Relaxed crystal structures

Ca2CdSe3 (Cc), relaxed in r2SCAN+rVV10:
{"group": "Cc", "cell": {"a": 7.798, "b": 13.626, "c": 7.759, "beta": 108.51}, "sites": [["Ca", "4a", 0, 0.083, 0], ["Ca", "4a", 0.0032, 0.2566, 0.5024], ["Cd", "4a", 0.0045, 0.4196, 0.0062], ["Se", "4a", 0.3835, 0.0739, 0.1433], ["Se", "4a", 0.3823, 0.2421, 0.6204], ["Se", "4a", 0.3639, 0.4135, 0.1174]]}

Mg2CdS3 (Cc), relaxed in r2SCAN+rVV10:
{"group": "Cc", "cell": {"a": 6.993, "b": 12.117, "c": 6.996, "beta": 109.46}, "sites": [["Mg", "4a", 0, 0.0828, 0], ["Mg", "4a", 0.0015, 0.2483, 0.5], ["Cd", "4a", 0.0017, 0.4148, 0.0012], ["S", "4a", 0.3695, 0.0884, 0.117], ["S", "4a", 0.3721, 0.2562, 0.6293], ["S", "4a", 0.3865, 0.417, 0.1297]]}
